Relaxed structures: Pm-3m Pd3Sn(100) on Fm-3m Au(110)

3 cells of Pd3Sn(100) on 4 of Au(110), with [011] along [1-10]; the film is strained by +3.0% and −2.9% in the plane and +0.0% along its normal. The learned potential PET-MAD placed the film on the substrate, for up to three pairs of terminations. DFT then relaxed up to 6 Å on each side of the interface, with the rest of the substrate held and the rest of the film rigid, and the same atoms of each slab alone.

The interface (32 Au, 27 Pd and 9 Sn atoms), relaxed in r2SCAN+rVV10:
68
Lattice="-5.8147 0 0 -2.9074 -8.2232 0 0 0 35.84" pbc="T T F"
Au -7.262 -6.171 6.997
Au -4.355 -6.171 6.997
Au -4.355 -2.059 6.997
Au -1.447 -2.059 6.997
Au -5.81 -4.115 8.255
Au -2.903 -4.115 8.255
Au -5.81 -0.004 8.255
Au -2.903 -0.004 8.255
Au -7.264 -6.169 9.839
Au -4.357 -6.169 9.839
Au -4.357 -2.057 9.839
Au -1.45 -2.057 9.839
Au -5.813 -4.111 11.254
Au -2.906 -4.111 11.254
Au -5.813 0.001 11.254
Au -2.906 0.001 11.254
Au -7.264 -6.174 12.732
Au -4.366 -6.17 12.732
Au -4.361 -2.054 12.663
Au -1.453 -2.053 12.664
Au -5.818 -8.084 14.21
Au -2.912 -8.054 14.234
Au -5.812 -4.261 14.202
Au -2.905 -4.288 14.222
Au -4.361 -2.067 15.395
Au -1.454 -2.067 15.396
Au -7.271 -6.182 16.247
Au -4.356 -6.187 16.266
Au -5.817 -3.834 17.005
Au -2.911 -3.795 17.027
Au -5.809 -0.353 17.035
Au -2.905 -0.311 17.012
Pd -4.361 -2.081 18.791
Pd -1.454 -2.08 18.797
Pd -4.351 -7.516 19.049
Pd -7.278 -4.872 19.035
Pd -4.36 -4.871 19.039
Pd -7.267 -7.517 19.053
Sn -5.816 -3.429 20.8
Sn -2.906 -0.739 20.807
Sn -2.906 -6.192 20.944
Pd -2.909 -3.404 20.901
Pd -5.811 -0.767 20.904
Pd -5.814 -6.189 20.99
Pd -7.269 -7.578 22.894
Pd -4.356 -7.578 22.888
Pd -7.271 -4.811 22.892
Pd -4.354 -4.814 22.897
Pd -4.362 -2.085 22.889
Pd -1.455 -2.084 22.889
Sn -2.904 -6.197 24.837
Sn -5.812 -3.456 24.837
Sn -2.904 -0.715 24.837
Pd -5.815 -6.194 24.874
Pd -2.908 -3.453 24.874
Pd -5.815 -0.712 24.874
Pd -7.264 -7.569 26.86
Pd -4.36 -7.566 26.859
Pd -7.267 -4.825 26.859
Pd -4.357 -4.827 26.86
Pd -4.36 -2.084 26.859
Pd -1.45 -2.086 26.86
Pd -5.81 -6.193 28.818
Sn -2.903 -6.196 28.789
Sn -5.811 -3.455 28.789
Pd -2.902 -3.452 28.818
Pd -5.81 -0.711 28.818
Sn -2.903 -0.714 28.789

The strained slab of Pm-3m Pd3Sn(100) alone (27 Pd and 9 Sn atoms), relaxed in r2SCAN+rVV10:
36
Lattice="-5.8147 0 0 -2.9074 -8.2232 0 0 0 23.04" pbc="T T F"
Pd -7.266 -7.57 6.599
Pd -4.359 -7.57 6.596
Pd -7.267 -4.829 6.597
Pd -4.359 -4.829 6.599
Pd -4.359 -2.088 6.597
Pd -1.451 -2.088 6.599
Sn -2.905 -6.2 8.434
Sn -5.812 -3.458 8.434
Sn -2.905 -0.717 8.434
Pd -5.813 -6.199 8.549
Pd -2.906 -3.458 8.549
Pd -5.813 -0.717 8.549
Pd -7.266 -7.57 10.507
Pd -4.36 -7.57 10.505
Pd -7.268 -4.829 10.505
Pd -4.359 -4.829 10.507
Pd -4.36 -2.088 10.505
Pd -1.452 -2.088 10.507
Sn -2.904 -6.201 12.445
Sn -5.812 -3.46 12.445
Sn -2.904 -0.719 12.445
Pd -5.815 -6.198 12.481
Pd -2.908 -3.457 12.481
Pd -5.815 -0.716 12.481
Pd -7.264 -7.572 14.468
Pd -4.36 -7.57 14.467
Pd -7.267 -4.829 14.467
Pd -4.357 -4.831 14.468
Pd -4.36 -2.088 14.467
Pd -1.45 -2.09 14.468
Pd -5.81 -6.197 16.425
Sn -2.903 -6.2 16.396
Sn -5.811 -3.459 16.396
Pd -2.902 -3.456 16.425
Pd -5.81 -0.715 16.425
Sn -2.903 -0.718 16.396

The interface (32 Au, 27 Pd and 9 Sn atoms), relaxed in r2SCAN+rVV10:
68
Lattice="-5.8147 0 0 -2.9074 -8.2232 0 0 0 35.84" pbc="T T F"
Au -7.262 -6.171 6.919
Au -4.355 -6.171 6.919
Au -4.355 -2.059 6.919
Au -1.447 -2.059 6.919
Au -5.81 -4.115 8.178
Au -2.903 -4.115 8.178
Au -5.81 -0.004 8.178
Au -2.903 -0.004 8.178
Au -7.264 -6.169 9.762
Au -4.357 -6.169 9.762
Au -4.357 -2.057 9.762
Au -1.45 -2.057 9.762
Au -5.813 -4.111 11.176
Au -2.906 -4.111 11.176
Au -5.813 0.001 11.176
Au -2.906 0.001 11.176
Au -7.269 -6.164 12.611
Au -4.362 -6.165 12.637
Au -4.362 -2.066 12.655
Au -1.463 -2.041 12.657
Au -5.837 -4.037 14.089
Au -2.906 -4.047 14.097
Au -5.809 -0.067 14.088
Au -2.928 -0.058 14.094
Au -7.284 -6.161 15.451
Au -4.377 -6.162 15.45
Au -4.379 -2.082 15.758
Au -1.466 -2.027 15.752
Au -5.85 -8.059 16.955
Au -2.916 -8.072 16.952
Au -5.839 -4.26 16.964
Au -2.907 -4.27 16.966
Pd -7.292 -6.137 18.844
Sn -4.382 -6.13 19.098
Pd -4.379 -3.346 19.097
Pd -1.472 -0.68 19.111
Sn -1.473 -3.355 19.207
Sn -4.379 -0.674 19.219
Pd -5.849 -7.478 21.047
Pd -5.85 -4.774 21.042
Pd -2.913 -4.777 21.039
Pd -2.912 -7.48 21.053
Pd -5.834 -2.018 21.108
Pd -2.927 -2.018 21.111
Pd -7.288 -6.125 23.036
Pd -4.378 -3.409 23.036
Pd -1.478 -0.627 23.038
Sn -4.381 -6.128 23.105
Sn -1.473 -3.393 23.118
Sn -4.382 -0.64 23.118
Pd -5.835 -7.498 25.051
Pd -2.928 -7.498 25.051
Pd -5.835 -4.757 25.051
Pd -2.927 -4.757 25.051
Pd -5.835 -2.016 25.051
Pd -2.928 -2.016 25.051
Pd -7.287 -6.128 27.006
Pd -4.379 -3.387 27.006
Pd -1.472 -0.646 27.006
Sn -4.381 -6.129 27.083
Sn -1.474 -3.388 27.083
Sn -4.381 -0.647 27.083
Pd -5.834 -7.5 28.929
Pd -2.924 -7.499 28.929
Pd -5.831 -4.758 28.929
Pd -2.927 -4.759 28.929
Pd -5.834 -2.018 28.929
Pd -2.924 -2.017 28.929

The strained slab of Pm-3m Pd3Sn(100) alone (27 Pd and 9 Sn atoms), relaxed in r2SCAN+rVV10:
36
Lattice="-5.8147 0 0 -2.9074 -8.2232 0 0 0 23.04" pbc="T T F"
Pd -7.295 -6.126 6.577
Pd -4.388 -3.385 6.577
Pd -1.478 -0.645 6.577
Sn -4.387 -6.126 6.703
Sn -1.48 -3.385 6.703
Sn -4.388 -0.644 6.703
Pd -5.841 -7.497 8.569
Pd -2.934 -7.497 8.577
Pd -5.841 -4.756 8.576
Pd -2.934 -4.756 8.57
Pd -5.841 -2.015 8.571
Pd -2.934 -2.015 8.575
Pd -7.295 -6.127 10.513
Pd -4.387 -3.386 10.513
Pd -1.481 -0.644 10.513
Sn -4.388 -6.126 10.658
Sn -1.481 -3.385 10.658
Sn -4.388 -0.644 10.658
Pd -2.935 -7.497 12.55
Pd -5.842 -4.756 12.55
Pd -2.935 -2.015 12.55
Pd -5.841 -7.497 12.55
Pd -2.934 -4.756 12.55
Pd -5.841 -2.015 12.55
Pd -7.294 -6.127 14.505
Pd -4.386 -3.386 14.505
Pd -1.479 -0.645 14.505
Sn -4.388 -6.128 14.582
Sn -1.48 -3.387 14.582
Sn -4.388 -0.646 14.582
Pd -5.841 -7.498 16.428
Pd -2.93 -7.498 16.428
Pd -5.838 -4.757 16.428
Pd -2.934 -4.757 16.428
Pd -5.841 -2.016 16.428
Pd -2.93 -2.015 16.428
